Relaxed structures: amorphous Zr62Hf38 oxynitride with 43% N

A learned potential made each cell by melting and quenching, and DFT then relaxed it at 0 K.

A cell of the glass, with its volume free (Hf14N26O35Zr23), relaxed in r2SCAN+rVV10:
98
Lattice="10.8532 0 0 0 10.8532 0 0 0 10.8532" pbc="T T T"
N 0.426 10.512 0.113
N 6.582 2.903 0.288
Hf 2.962 5.149 0.572
N 10.069 5.241 0.619
Zr 1.759 8.889 0.651
O 8.519 0.187 0.831
N 1.675 6.777 0.774
Zr 8.652 7.011 0.811
Zr 4.725 2.22 0.857
Zr 5.249 7.777 0.866
N 7.171 8.66 1.091
O 9.893 2.324 1.183
O 3.724 9.178 1.346
O 1.445 3.91 1.408
O 6.692 5.868 1.37
O 6.035 0.552 1.749
Zr 10.412 0.283 1.801
Zr 7.94 2.367 1.76
O 4.194 4.003 2.093
Zr 0.454 5.525 2.381
O 3.38 1.424 2.453
O 4.379 6.747 2.542
O 9.932 7.104 2.549
O 1.148 9.725 2.597
Hf 7.539 10.009 2.627
O 7.048 3.627 3.088
Zr 5.85 5.405 3.17
N 9.447 9.805 3.188
Hf 4.686 10.778 3.278
N 7.948 1.195 3.554
O 0.056 1.31 3.601
O 9.966 4.462 3.647
N 5.985 9.254 3.749
Hf 3.447 2.997 3.809
Hf 10.804 8.36 3.845
N 1.609 6.957 3.887
O 7.473 6.339 4.043
O 1.849 4.299 4.058
Zr 3.456 7.732 4.185
Hf 1.602 0.112 4.288
O 3.257 9.789 4.278
O 5.058 4.045 4.647
N 4.927 1.452 4.653
Hf 6.798 2.45 4.819
Zr 0.315 3.168 4.756
Hf 9.265 0.283 4.955
O 5.065 6.635 5.043
N 2.135 1.873 5.262
Hf 8.909 5.484 5.272
O 10.226 7.111 5.329
Zr 6.802 7.992 5.277
N 0.395 9.93 5.493
N 8.321 9.472 5.754
O 7.848 3.886 5.931
Zr 1.286 6.049 6.032
O 10.184 1.831 6.144
O 7.714 1.214 6.198
O 2.704 7.789 6.177
N 10.594 4.486 6.285
Zr 4.965 5.086 6.538
Zr 3.915 1.449 6.561
N 2.985 5.124 6.822
N 8.003 6.829 6.754
O 5.899 8.673 6.938
Zr 9.498 8.28 7.073
Zr 7.111 10.442 7.33
Zr 0.766 1.02 7.383
N 4.858 3.114 7.385
O 2.657 10.649 7.356
Zr 1.7 8.791 7.56
N 5.26 0.418 7.66
Hf 9.248 3.336 7.718
N 0.466 7.154 7.8
O 2.298 2.152 8.05
O 0.021 10.053 8.085
O 5.619 5.804 8.312
Zr 3.002 3.901 8.488
Hf 6.845 7.514 8.499
N 8.321 9.093 8.626
O 7.441 3.592 8.685
N 10.334 1.837 8.875
Hf 6.05 2.098 8.906
O 10.069 4.575 9.016
Zr 4.11 10.176 9.031
N 7.57 0.687 9.13
O 2.457 8.886 9.476
Zr 9.653 10.744 9.6
N 1.699 4.726 9.815
Hf 0.237 6.313 9.802
N 5.518 8.872 9.752
N 7.751 6.368 9.909
N 4.814 0.772 10.24
O 4.199 3.569 10.197
Zr 6.391 4.955 10.193
O 10.165 7.925 10.634
Zr 6.674 10.406 10.647
Hf 0.029 3.53 10.671
O 4.611 6.133 10.696

A cell of the glass, with its volume free (Hf14N26O35Zr23), relaxed in r2SCAN+rVV10:
98
Lattice="10.7835 0 0 0 10.7835 0 0 0 10.7835" pbc="T T T"
O 5.862 5.003 0.074
O 1.482 0.076 0.174
N 3.588 3.001 0.194
O 6.724 10.271 0.185
Hf 9.342 2.998 0.32
Hf 9.535 6.417 0.305
N 10.129 8.556 0.535
N 5.019 7.894 0.603
N 4.094 0.335 0.786
Zr 10.433 10.496 1.039
O 0.399 3.163 1.091
O 7.44 6.803 1.133
N 2.127 8.267 1.132
O 7.381 2.711 1.244
O 8.853 4.723 1.395
N 0.497 5.831 1.373
Hf 3.346 6.73 1.546
Hf 7.023 0.688 1.73
Hf 6.892 4.741 1.81
Hf 2.738 10.121 2.009
Zr 4.009 2.228 2.157
O 8.921 0.396 2.329
Zr 6.088 7.984 2.325
Zr 0.52 7.713 2.601
O 2.799 3.854 2.802
Hf 0.821 4.261 2.802
N 0.662 9.967 2.846
O 5.329 3.797 2.873
O 5.088 6.286 2.898
N 6.795 9.766 2.934
N 5.731 1.373 3.199
N 2.8 1 3.283
N 2.322 6.423 3.449
N 9.071 7.68 3.422
N 4.12 9.063 3.357
O 0.242 2.497 3.84
O 7.533 4.789 3.806
Zr 8.689 9.618 3.792
Zr 3.933 4.896 4.232
Zr 1.119 0.691 4.36
Hf 6.599 2.932 4.358
N 10.438 5.057 4.424
Zr 5.39 10.555 4.472
O 0.796 7.904 4.691
O 8.493 2.237 4.812
Zr 8.701 6.199 4.788
Zr 2.996 8.156 4.801
O 9.969 10.468 5.26
O 2.273 4.177 5.397
N 7.192 9.666 5.465
Zr 10.069 3.177 5.59
Zr 1.136 5.986 5.584
O 1.923 9.9 5.617
O 6.398 1.417 5.743
N 5.324 3.95 5.651
O 3.521 6.325 5.749
O 6.989 6.738 6.016
O 4.104 0.575 6.186
O 0.987 1.831 6.302
Zr 8.217 0.563 6.434
O 9.93 7.023 6.482
N 4.441 8.593 6.475
O 8.507 4.647 6.638
Zr 0.066 8.998 6.594
Hf 6.414 8.43 6.87
Zr 6.463 4.899 7.031
O 1.694 7.575 7.005
O 0.366 4.559 7.067
O 9.436 2.022 7.28
Hf 2.035 3.296 7.275
Zr 3.07 9.992 7.392
Zr 5.352 1.669 7.469
N 9.255 9.875 7.744
Hf 3.507 6.908 7.806
N 6.93 0.564 8.142
Hf 9.733 5.679 8.151
O 3.661 2.639 8.278
N 1.104 10.035 8.263
O 6.081 3.446 8.427
O 2.702 5.011 8.37
N 5.343 6.107 8.373
Zr 10.708 1.032 8.523
O 4.151 0.316 8.814
O 6.464 8.673 8.96
N 1.187 2.552 9.136
N 3.311 8.522 9.105
O 8.249 6.579 9.288
Zr 8.045 10.241 9.331
N 0.384 6.624 9.435
Zr 4.413 4.256 9.562
N 9.848 4.42 9.79
Zr 1.303 8.456 9.908
Hf 2.836 1.454 10.01
Hf 6.365 6.845 10.041
N 9.406 0.948 10.26
Zr 1.19 4.686 10.288
Zr 4.832 9.674 10.259
O 3.095 5.626 10.74

A cell of the glass, with its volume free (Hf15N28O36Zr24), relaxed in r2SCAN+rVV10:
103
Lattice="11.0113 0 0 0 11.0113 0 0 0 11.0113" pbc="T T T"
Zr 9.503 4 0.083
N 1.648 6.636 0.346
Zr 1.005 1.157 0.583
Zr 2.043 4.279 0.627
O 6.298 9.618 0.734
O 8.557 7.797 0.844
O 4.67 1.397 0.852
Zr 5.846 3.181 0.868
Zr 10.644 7.175 0.905
Hf 8.515 1.178 1.012
Zr 4.438 10.369 1.024
Zr 6.868 6.525 1.147
N 3.884 4.142 1.436
O 10.336 0.24 1.52
N 10.285 5.301 1.555
O 4.807 6.771 1.639
O 1.154 2.825 1.881
O 9.314 2.871 1.879
O 6.877 1.937 2.093
N 6.579 4.713 2.059
Hf 8.348 9.045 2.417
O 3.533 9.137 2.538
N 10.505 8.598 2.557
O 1.858 0.433 2.696
O 8.053 10.969 2.678
N 6.819 7.759 3.018
O 5.058 0.001 3.054
Hf 9.868 4.212 3.336
Hf 0.15 10.642 3.27
Zr 4.8 4.578 3.375
Zr 4.631 7.741 3.466
Hf 6.554 1.06 3.865
Hf 1.582 2.403 3.875
O 3.533 6.122 3.965
O 9.459 6.106 4.235
Zr 3.46 10.505 4.257
N 3.266 3.527 4.423
O 5.793 2.86 4.49
N 0.537 4.115 4.529
Zr 10.698 7.976 4.547
O 8.788 8.954 4.508
N 10.871 1.139 4.625
Hf 7.631 6.997 4.691
N 1.098 9.535 4.957
N 6.057 5.768 5.108
N 8.844 3.623 5.221
O 7.941 0.623 5.323
N 2.557 1.106 5.291
O 1.113 6.768 5.252
N 4.049 8.762 5.299
Zr 2.264 5.05 5.496
O 5.067 0.42 5.585
Hf 4.201 2.34 5.919
Hf 9.439 1.832 6.002
O 6.828 8.256 5.999
Hf 10.141 5.337 6.244
Zr 7.055 4.258 6.324
Hf 1.052 0.219 6.372
Zr 2.235 8.233 6.382
O 9.878 7.461 6.462
Zr 8.064 9.833 6.486
O 3.344 6.46 6.768
Zr 5.23 7.195 6.754
O 3.073 3.764 7.049
N 9.927 10.375 7.131
N 5.846 2.895 7.309
N 0.763 4.968 7.398
N 0.169 1.784 7.525
N 8.539 5.236 7.46
N 2.501 10.097 7.512
Hf 4.602 10.631 7.499
O 6.779 10.852 7.674
O 3.567 1.48 7.912
O 8.507 1.919 7.899
N 5.968 5.739 7.994
O 5.091 8.732 8.119
N 1.267 7.891 8.259
Zr 1.345 3.202 8.352
Zr 4.553 4.386 8.416
Zr 10.212 8.561 8.385
N 8.09 8.446 8.534
Hf 6.776 1.682 8.9
Zr 9.896 0.624 8.968
Hf 7.737 6.403 8.962
Hf 1.089 6.099 9.206
N 5.223 0.073 9.51
Zr 2.035 9.511 9.475
N 3.048 5.244 9.613
Zr 6.542 9.373 9.683
N 0.043 10.069 9.716
O 5.229 3.065 9.846
O 10.231 6.953 9.815
O 0.152 4.344 9.934
Zr 3.724 1.491 10.007
O 8.087 0.162 10.114
N 1.978 2.597 10.31
O 6.14 7.203 10.305
O 10.192 1.907 10.603
O 8.014 5.324 10.642
O 3.706 8.723 10.573
O 7.618 2.634 10.681
N 2.567 -0.001 10.932
Zr 3.71 6.8 10.966

A cell of the glass, with its volume free (Hf14N26O35Zr23), relaxed in r2SCAN+rVV10:
98
Lattice="10.8363 0 0 0 10.8363 0 0 0 10.8363" pbc="T T T"
N 4.581 3.179 0.018
Zr 3.075 6.563 0.036
Zr 8.016 9.885 0.225
O 1.846 2.829 0.427
Hf 0.211 8.681 0.387
Zr 3.27 9.883 0.645
Zr 5.643 4.85 0.862
O 10.094 4.498 1.125
O 6.96 0.787 1.24
O 1.309 6.816 1.249
N 9.484 7.42 1.267
O 10.355 1.835 1.413
O 3.878 7.956 1.396
O 3.528 5.212 1.451
O 9.698 10.031 1.532
O 7.086 8.936 1.787
Hf 3.112 3.212 1.905
N 1.614 9.418 1.889
Hf 10.559 6.076 2.349
O 4.527 10.14 2.337
Zr 0.547 0.311 2.446
O 5.889 6.265 2.374
N 5.382 3.458 2.67
O 2.7 1.307 2.77
Hf 10.305 3.204 2.944
Hf 5.539 8.268 2.9
Zr 2.247 7.806 3.007
Zr 6.694 1.568 3.118
N 1.525 3.972 3.069
Zr 8.755 8.945 3.208
N 8.428 2.428 3.777
Hf 5.046 5.075 3.948
N 0.418 7.271 3.911
N 9.658 4.954 3.975
O 3.938 6.915 3.98
N 7.743 10.636 3.982
N 0.267 1.709 4.145
N 10.354 10.006 4.112
Hf 3.709 0.035 4.164
O 7.274 7.885 4.213
N 2.337 9.259 4.576
N 5.496 1.153 4.699
Zr 1.945 2.909 4.845
N 5.012 9.228 4.848
Hf 9.347 0.812 4.933
O 6.725 5.253 5.014
Zr 8.176 3.813 5.27
N 3.864 4.054 5.337
Hf 0.51 8.83 5.426
Hf 10.794 5.862 5.508
O 3.06 1.324 5.639
Zr 6.523 10.271 5.679
Zr 3.678 7.973 5.886
Zr 7.627 6.888 6.037
N 9.557 7.611 6.157
Zr 4.963 2.384 6.35
N 1.124 4.187 6.259
O 9.327 2.296 6.402
N 1.723 6.908 6.379
O 9.221 4.941 6.637
O 8.556 10.649 6.74
N 6.903 3.136 6.944
Zr 3.057 5.07 7.067
N 4.667 6.581 7.096
O 6.938 8.592 7.073
N 5.665 0.591 7.404
O 2.964 9.034 7.512
O 0.26 9.424 7.491
Zr 10.536 3.475 7.656
Zr 7.829 1.364 7.974
O 3.855 3.361 7.979
Zr 9.04 8.579 8.092
N 7.628 6.431 8.177
Hf 1.449 7.683 8.307
O 2.293 0.871 8.362
Zr 4.084 10.498 8.374
Hf 7.613 4.423 8.574
Zr 5.792 7.396 8.692
Zr 0.452 0.187 8.932
N 9.968 1.707 8.929
O 1.222 3.397 9.007
O 2.408 6.016 9.004
N 9.546 4.429 9.252
N 10.451 7.371 9.281
O 7.172 2.654 9.529
O 4.821 8.997 9.547
O 7.247 0.103 9.553
Hf 3.003 2.469 9.606
O 9.765 9.788 9.797
O 7.744 8.165 9.91
N 4.033 0.621 10.244
O 4.974 6.222 10.193
O 2.119 8.465 10.159
Hf 8.94 6.379 10.333
Zr 5.881 1.554 10.586
Zr 10.659 3.063 10.566
O 7.328 5.09 10.615
O 1.157 0.008 10.81

A cell of the glass, with its volume free (Hf14N26O35Zr23), relaxed in r2SCAN+rVV10:
98
Lattice="10.7524 0 0 0 10.7524 0 0 0 10.7524" pbc="T T T"
N 6.686 2.669 0.044
O 10.422 8.367 0.269
N 1.664 0.534 0.399
N 3.564 3.371 0.437
O 9.093 5.841 0.502
O 9.27 3.148 0.593
O 6.555 5.222 0.666
N 9.595 0.081 0.848
N 6.823 10.748 0.757
O 1.727 5.621 1.242
O 7.804 8.234 1.269
Zr 8.032 1.602 1.362
Hf 3.175 7.154 1.384
Zr 5.508 3.622 1.546
O 4.672 8.552 1.467
Zr 3.143 10.142 1.534
Zr 10.421 4.513 1.564
O 1.066 3.016 1.677
Zr 0.361 1.058 2.057
Hf 7.636 6.245 2.191
Zr 9.77 8.772 2.228
Zr 6.188 9.443 2.43
Zr 2.559 4.158 2.54
N 2.104 8.539 2.455
O 4.023 5.651 2.561
O 4.683 0.112 2.749
O 6.874 2.284 2.823
O 8.863 4.646 2.869
O 2.18 0.614 3.012
O 4.073 2.925 3.087
O 6.403 4.72 3.13
N 10.731 10.13 3.298
O 8.153 9.809 3.435
N 9.253 7.211 3.458
N 6.397 7.384 3.476
N 9.841 2.07 3.649
O 0.79 4.712 3.617
Hf 3.673 1.266 4.208
Hf 7.854 3.407 4.367
Zr 5.238 5.826 4.425
Zr 1.583 9.163 4.379
Hf 9.385 0.231 4.688
O 5.93 9.781 4.731
Hf 10.347 6.146 4.944
O 3.639 7.259 4.869
Hf 7.745 8.192 4.876
Hf 0.314 3.175 5.097
O 3.154 10.177 5.349
O 3.692 4.746 5.418
N 2.249 2.213 5.523
O 6.533 4.546 5.571
N 0.955 7.581 5.602
N 7.964 1.689 5.748
O 4.936 1.91 5.714
N 9.246 4.387 5.661
N 0.294 10.253 5.814
Hf 6.311 0.49 6.049
Hf 4.544 8.673 5.974
N 9.018 7.123 6.208
N 8.306 9.801 6.282
N 0.943 4.859 6.437
Hf 2.55 6.229 6.413
N 6.273 7.326 6.433
Zr 7.809 5.529 6.837
Zr 1.432 0.753 6.896
N 10.661 2.128 6.872
Hf 3.611 3.229 6.933
Zr 10.253 8.687 7
N 5.302 10.093 7.459
Zr 8.946 1.195 7.648
N 3.573 7.769 7.6
Hf 7.044 8.832 7.896
Zr 10.655 3.986 7.986
N 3.529 5.039 8.004
O 10.418 10.541 8.426
O 4.56 2.116 8.505
O 2.017 2.855 8.499
O 9.128 5.442 8.498
O 8.713 2.934 8.613
O 6.603 5.109 8.558
Hf 5.02 6.394 8.647
O 0.663 7.983 8.562
O 2.366 10.686 8.567
N 7.571 0.077 8.835
O 8.756 8.221 8.87
Zr 4.049 9.207 9.017
N 5.808 8.185 9.388
Zr 6.008 1.043 9.719
N 0.573 4.983 9.739
Zr 10.224 6.75 9.68
Zr 2.601 4.771 9.897
Zr 2.935 1.7 9.951
Zr 0.849 9.799 9.956
Zr 7.887 4.316 10.062
O 3.872 6.311 10.345
O 4.285 0.186 10.472
Zr 8.281 9.628 10.522
O 2.593 8.746 10.568

A cell of the glass, with its volume free (Hf15N28O36Zr24), relaxed in r2SCAN+rVV10:
103
Lattice="10.9728 0 0 0 10.9728 0 0 0 10.9728" pbc="T T T"
O 7.047 1.444 0.02
N 8.883 4.814 0.095
Hf 0.446 0.593 0.322
Hf 3.224 2.918 0.464
Zr 10.683 3.634 0.485
Hf 6.794 5.137 0.508
N 7.571 7.211 0.476
Zr 3.4 7.333 0.627
O 9.79 1.808 0.712
O 5.438 3.451 0.655
Hf 9.531 6.678 0.987
N 4.114 0.981 1.224
O 0.268 5.468 1.424
O 3.984 9.132 1.353
Zr 7.495 9.102 1.75
Zr 6.21 1.701 1.916
O 7.88 2.967 2.163
N 0.773 0.243 2.279
O 2.876 3.647 2.324
N 9.409 8.377 2.285
O 3.168 6.366 2.394
O 1.718 8.763 2.529
Zr 2.854 10.585 2.516
N 7.593 0.233 2.583
O 6.272 5.349 2.554
O 0.095 3.137 2.708
Zr 9.487 1.553 2.848
Hf 4.396 4.897 3.172
N 9.089 5.491 3.23
Hf 0.069 5.154 3.435
O 5.636 3.017 3.484
Zr 10.927 9.426 3.488
N 6.817 8.55 3.603
Zr 1.903 2.662 3.826
Zr 7.615 4.094 3.797
Zr 2.581 7.617 4.012
N 2.947 0.943 4.134
Zr 8.487 7.291 4.107
O 0.548 6.978 4.191
O 3.816 9.241 4.19
N 9.834 0.104 4.291
O 8.947 2.72 4.521
Zr 7.772 10.499 4.638
O 3.547 3.662 4.731
N 4.278 6.221 4.738
N 1.057 4.253 5.12
Zr 5.601 7.878 5.184
N 9.526 8.506 5.319
N 1.177 9.537 5.251
N 6.626 1.062 5.512
Zr 5.161 2.576 5.513
N 7.238 6.653 5.652
Hf 2.948 10.584 5.701
O 6.922 3.747 5.784
O 2.411 7.172 6.068
O 6.699 9.368 6.129
Zr 2.989 5.079 6.228
Zr 10.686 10.842 6.383
Zr 0.381 7.668 6.478
Hf 8.358 2.129 6.586
O 8.627 10.858 6.621
N 4.172 1.2 6.655
O 4.29 9.354 6.738
N 10.395 1.893 6.824
Zr 0.172 3.772 7
O 4.813 4.241 7.032
Zr 8.392 8.547 7.127
Hf 6.665 5.326 7.213
Zr 5.904 0.019 7.298
O 1.739 0.242 7.302
O 2.103 3.285 7.45
O 8.801 4.053 7.493
N 10.813 5.949 7.539
N 10.3 9.143 7.788
N 5.354 6.844 7.941
Hf 3.573 7.888 7.925
Hf 2.979 1.567 8.217
N 2.875 5.866 8.19
N 7.309 1.402 8.336
O 1.536 8.056 8.29
O 7.963 6.877 8.401
O 7.211 9.535 8.585
Hf 9.194 5.353 9.017
N 4.727 0.6 9.112
N 6.613 4.505 9.278
Zr 4.409 5.115 9.293
Zr 1.279 5.975 9.413
O 3.987 3.043 9.465
O 0.02 4.274 9.486
Zr 6.028 2.462 9.588
Hf 0.277 8.928 9.622
O 4.19 8.626 9.72
Zr 6.369 7.823 9.802
Hf 7.93 10.967 9.86
O 10.254 7.085 10.082
O 1.615 10.31 10.249
O 9.811 10.355 10.388
O 2.752 5.007 10.712
O 1.641 7.552 10.721
N 5.111 6.372 10.846
Hf 4.569 10.406 10.764
N 1.402 2.326 10.864
N 6.517 9.786 10.96
